Relaxed surfaces of P2CMo4 (Pbam)

Miller indices refer to the conventional cell with roughly a = 6.3 Å, b = 9.4 Å, c = 3.2 Å. A slab's termination, or an adsorbate's site, needn't be the most stable one. Unless it was free, the lattice is the bulk crystal's, which may come from another functional.

A (130) slab (8 C, 32 Mo and 16 P atoms), relaxed in r2SCAN:
56
Lattice="3.1613 0 0 0 20.5519 0 0 0 26.2088" pbc="T T F"
Mo 1.581 17.088 7.454
Mo 0 14.711 7.754
P 0 1.715 8.038
Mo 1.581 20.4 8.167
P 0 18.566 8.36
P 0 12.525 8.631
C 1.581 5.423 8.678
Mo 0 3.979 8.838
C 1.581 15.575 8.792
P 0 9.16 8.851
Mo 0 6.736 9.094
Mo 1.581 10.878 9.621
Mo 0 16.557 9.827
Mo 1.581 1.752 10.121
Mo 1.581 13.861 10.073
Mo 0 19.82 10.519
Mo 1.581 4.913 10.885
Mo 0 9.079 11.332
P 0 3.139 11.375
P 0 6.702 11.384
C 1.581 0.251 11.608
C 1.581 10.46 11.63
P 0 17.807 11.842
Mo 0 11.909 11.907
P 0 14.302 11.898
Mo 1.581 16.051 12.498
Mo 0 1.178 12.712
Mo 1.581 19.231 13.023
Mo 1.581 6.86 13.186
Mo 0 4.362 13.497
Mo 1.581 10.041 13.711
P 0 11.789 14.31
Mo 0 14.183 14.302
P 0 8.284 14.367
C 1.581 5.289 14.601
C 1.581 15.631 14.578
P 0 2.4 14.834
P 0 19.39 14.824
Mo 0 17.012 14.877
Mo 1.581 0.627 15.323
Mo 0 6.271 15.69
Mo 1.581 3.787 16.088
Mo 1.581 12.23 16.136
Mo 0 9.534 16.381
Mo 1.581 15.213 16.588
Mo 0 19.356 17.114
Mo 0 1.561 17.371
C 1.581 10.517 17.416
P 0 16.931 17.358
C 1.581 0.117 17.53
P 0 13.567 17.578
P 0 7.526 17.848
Mo 1.581 5.691 18.042
P 0 3.825 18.171
Mo 0 11.38 18.454
Mo 1.581 9.004 18.755

A (120) slab (6 C, 24 Mo and 12 P atoms), relaxed in r2SCAN with the first 18 atoms held:
42
Lattice="3.1613 0 0 0 15.648 0 0 0 26.4908" pbc="T T F"
P 0 4.356 11.152
Mo 1.581 11.798 11.308
Mo 0 14.351 11.478
Mo 0 6.705 11.629
C 1.581 8.058 12.156
Mo 0 9.412 12.684
Mo 0 1.766 12.835
Mo 1.581 4.318 13.005
P 0 11.761 13.161
P 0 15.198 13.72
C 1.581 2.503 14.087
Mo 1.581 7.28 14.121
Mo 1.581 13.374 14.053
P 0 5.457 14.455
P 0 8.894 15.013
Mo 1.581 0.688 15.169
Mo 0 3.241 15.339
Mo 0 11.242 15.491
P 0 15.086 7.382
Mo 0 1.971 8.167
C 1.581 3.499 8.254
Mo 0 4.732 8.884
Mo 0 13.05 9.016
P 0 7.212 9.207
Mo 1.581 15.509 9.19
P 0 10.709 9.667
Mo 1.581 8.825 10.241
C 1.581 13.656 10.237
Mo 1.581 2.701 10.327
P 0 0.928 10.647
C 1.581 12.65 15.976
Mo 0 13.972 16.354
Mo 0 6.416 16.632
Mo 1.581 9.058 16.872
P 0 0.482 17.321
Mo 1.581 2.297 17.534
P 0 4.14 17.701
C 1.581 7.166 17.846
Mo 1.581 11.784 17.774
P 0 10.162 18.621
Mo 1.581 5.424 18.857
Mo 0 7.822 19.015
